Relaxed crystal structures

Hf2O3S (P4/nmm), relaxed in r2SCAN+rVV10:
{"group": "P4/nmm", "origin": 2, "cell": {"a": 3.564, "c": 11.381}, "sites": [["Hf", "2c", 0.25, 0.25, 0.1108], ["Hf", "2c", 0.25, 0.25, 0.6687], ["O", "2a", 0.75, 0.25, 0], ["O", "4f", 0.75, 0.25, 0.2212], ["S", "2c", 0.25, 0.25, 0.4283]]}

Hf2O3Se (P4/nmm), relaxed in r2SCAN+rVV10:
{"group": "P4/nmm", "origin": 2, "cell": {"a": 3.588, "c": 11.815}, "sites": [["Hf", "2c", 0.25, 0.25, 0.1065], ["Hf", "2c", 0.25, 0.25, 0.6821], ["O", "2a", 0.75, 0.25, 0], ["O", "4f", 0.75, 0.25, 0.2125], ["Se", "2c", 0.25, 0.25, 0.4228]]}

Zr2O3Se (P4/nmm), relaxed in r2SCAN+rVV10:
{"group": "P4/nmm", "origin": 2, "cell": {"a": 3.562, "c": 13.201}, "sites": [["Zr", "2c", 0.25, 0.25, 0.0965], ["Zr", "2c", 0.25, 0.25, 0.7128], ["O", "2a", 0.75, 0.25, 0], ["O", "4f", 0.75, 0.25, 0.1924], ["Se", "2c", 0.25, 0.25, 0.3924]]}

Zr2O3Te (P4/nmm), relaxed in r2SCAN+rVV10:
{"group": "P4/nmm", "origin": 2, "cell": {"a": 3.616, "c": 14.088}, "sites": [["Zr", "2c", 0.25, 0.25, 0.0899], ["Zr", "2c", 0.25, 0.25, 0.7342], ["O", "2a", 0.75, 0.25, 0], ["O", "4f", 0.75, 0.25, 0.1792], ["Te", "2c", 0.25, 0.25, 0.3837]]}

CaPb2O3 (Pnma), relaxed in r2SCAN+rVV10:
{"group": "Pnma", "cell": {"a": 5.887, "b": 14.141, "c": 5.422}, "sites": [["Ca", "4c", 0.2139, 0.25, 0.0524], ["Pb", "8d", 0.2395, 0.6009, 0.0214], ["O", "4c", 0.338, 0.25, 0.6451], ["O", "8d", 0.0201, 0.6428, 0.7121]]}

Th2O3Te (P4/nmm), relaxed in r2SCAN+rVV10:
{"group": "P4/nmm", "origin": 2, "cell": {"a": 3.984, "c": 14.29}, "sites": [["Th", "2c", 0.25, 0.25, 0.0973], ["Th", "2c", 0.25, 0.25, 0.7118], ["O", "2a", 0.75, 0.25, 0], ["O", "4f", 0.75, 0.25, 0.1936], ["Te", "2c", 0.25, 0.25, 0.4018]]}

Ti2O3S (P4/nmm), relaxed in r2SCAN+rVV10:
{"group": "P4/nmm", "origin": 2, "cell": {"a": 3.329, "c": 12.351}, "sites": [["Ti", "2c", 0.25, 0.25, 0.097], ["Ti", "2c", 0.25, 0.25, 0.7114], ["O", "2a", 0.75, 0.25, 0], ["O", "4f", 0.75, 0.25, 0.1943], ["S", "2c", 0.25, 0.25, 0.3906]]}

Zr2O3Te (Pcca), relaxed in r2SCAN+rVV10:
{"group": "Pcca", "cell": {"a": 5.112, "b": 14.092, "c": 5.138}, "sites": [["Zr", "4c", 0, 0.0906, 0.25], ["Zr", "4c", 0, 0.734, 0.25], ["Te", "4c", 0, 0.3838, 0.25], ["O", "4d", 0.25, 0, 0.0364], ["O", "8f", 0.251, 0.1794, 0.9824]]}

Hf2O3Te (Pcca), relaxed in r2SCAN+rVV10:
{"group": "Pcca", "cell": {"a": 5.075, "b": 14.046, "c": 5.106}, "sites": [["Hf", "4c", 0, 0.0905, 0.25], ["Hf", "4c", 0, 0.7346, 0.25], ["Te", "4c", 0, 0.3825, 0.25], ["O", "4d", 0.25, 0, 0.0391], ["O", "8f", 0.2501, 0.1788, 0.9811]]}

Hf2O3Te (P21/c), relaxed in r2SCAN+rVV10:
{"group": "P2_1/c", "cell": {"a": 14.084, "b": 5.096, "c": 5.219, "beta": 93.27}, "sites": [["Hf", "4e", 0.0982, 0.0299, 0.1855], ["Hf", "4e", 0.2666, 0.9861, 0.7172], ["Te", "4e", 0.3833, -0.0013, 0.2326], ["O", "4e", 0.0153, 0.2873, 0.3769], ["O", "4e", 0.1733, 0.7442, 0.4341], ["O", "4e", 0.1896, 0.2421, 0.4645]]}

Hf2O3Te (Pca21), relaxed in r2SCAN+rVV10:
{"group": "Pca2_1", "cell": {"a": 5.173, "b": 14.021, "c": 5.081}, "sites": [["Hf", "4a", 0.0249, 0.096, 0.25], ["Hf", "4a", 0.5113, 0.2654, 0.2435], ["Te", "4a", -0.0025, 0.3828, 0.2449], ["O", "4a", 0.3636, 0.0236, 0.103], ["O", "4a", 0.2313, 0.1876, -0.0063], ["O", "4a", 0.741, 0.1722, 0.0014]]}

Zr2O3Te (Pca21), relaxed in r2SCAN+rVV10:
{"group": "Pca2_1", "cell": {"a": 5.211, "b": 14.074, "c": 5.123}, "sites": [["Zr", "4a", 0.0226, 0.0962, 0.25], ["Zr", "4a", 0.5101, 0.2663, 0.2454], ["Te", "4a", 0.9974, 0.3841, 0.2463], ["O", "4a", 0.3614, 0.0225, 0.0992], ["O", "4a", 0.2308, 0.1877, 0.9956], ["O", "4a", 0.7397, 0.1736, 0.0029]]}

Zr2O3Te (Pca21), relaxed in r2SCAN+rVV10:
{"group": "Pca2_1", "cell": {"a": 5.213, "b": 28.129, "c": 5.119}, "sites": [["Zr", "4a", 0.5284, 0.0422, 0.2464], ["Zr", "4a", 0.0241, 0.1384, 0.25], ["Zr", "4a", 0.5107, 0.2235, 0.2449], ["Zr", "4a", 0.0001, 0.4575, 0.2466], ["Te", "4a", -0.0024, 0.2824, 0.2457], ["Te", "4a", 0.4996, 0.3985, 0.2466], ["O", "4a", 0.231, 0.0066, -0.0006], ["O", "4a", 0.8631, 0.0785, 0.0999], ["O", "4a", 0.3654, 0.1023, 0.1052], ["O", "4a", 0.7408, 0.1769, 0.002], ["O", "4a", 0.2314, 0.1843, 0.9951], ["O", "4a", 0.25, 0.5, 0.9966]]}

Zr2O3Te (P21/c), relaxed in r2SCAN+rVV10:
{"group": "P2_1/c", "cell": {"a": 28.194, "b": 5.199, "c": 5.192, "beta": 93.22}, "sites": [["Zr", "4e", 0.0407, 0.9636, 0.7682], ["Zr", "4e", 0.1407, 0.0321, 0.1323], ["Zr", "4e", 0.2245, 0.9859, 0.6671], ["Zr", "4e", 0.4578, 0.0001, 0.2371], ["Te", "4e", 0.2833, -0.0033, 0.1845], ["Te", "4e", 0.399, 0.0006, 0.7192], ["O", "4e", 0.009, 0.2416, 0.5105], ["O", "4e", 0.0766, 0.6465, 0.635], ["O", "4e", 0.1047, 0.3556, 0.2664], ["O", "4e", 0.1772, 0.7473, 0.3904], ["O", "4e", 0.1869, 0.2387, 0.41], ["O", "4e", 0.5, 0.25, 0.5]]}
